Relaxed structures: MgBr2 on GeSe

In the stack, the two sheets are strained by up to about 3% to share a cell.

The stack (Br16Ge12Mg8Se12), relaxed in r2SCAN+rVV10:
48
Lattice="7.6098 0 0 3.8049 13.4957 0 0 0 23.1168" pbc="T T F"
Ge 1.902 1.992 7.015
Ge 5.707 1.992 7.015
Se 3.801 4.764 7.04
Se 7.606 4.764 7.04
Ge 1.898 6.503 6.998
Ge 5.703 6.503 6.998
Ge 5.713 11.002 7.031
Ge 9.518 11.002 7.031
Se 3.802 0.265 7.132
Se 7.607 0.265 7.132
Se 3.806 9.271 7.128
Se 7.611 9.271 7.128
Se 1.898 2.526 9.476
Se 5.702 2.526 9.476
Ge 3.805 4.262 9.513
Ge 7.61 4.262 9.513
Se 5.707 6.991 9.478
Se 9.511 6.991 9.478
Se 5.706 11.516 9.503
Se 9.511 11.516 9.503
Ge 3.81 8.729 9.596
Ge 7.615 8.729 9.596
Ge 3.798 13.252 9.611
Ge 7.603 13.252 9.611
Br 2.213 1.288 13.109
Br 6.018 1.288 13.109
Br 4.124 4.668 13.117
Br 7.929 4.668 13.117
Br 6.016 8.046 13.112
Br 9.821 8.046 13.112
Br 4.107 11.413 13.099
Br 7.912 11.413 13.099
Mg 0.31 0.156 14.607
Mg 4.115 0.156 14.607
Mg 2.22 3.532 14.62
Mg 6.024 3.532 14.62
Mg 4.119 6.907 14.617
Mg 7.924 6.907 14.617
Mg 6.017 10.281 14.609
Mg 9.822 10.281 14.609
Br 4.117 2.408 16.108
Br 7.922 2.408 16.108
Br 2.216 5.785 16.108
Br 6.021 5.785 16.108
Br 4.115 9.157 16.104
Br 7.919 9.157 16.104
Br 6.014 12.527 16.102
Br 9.819 12.527 16.102
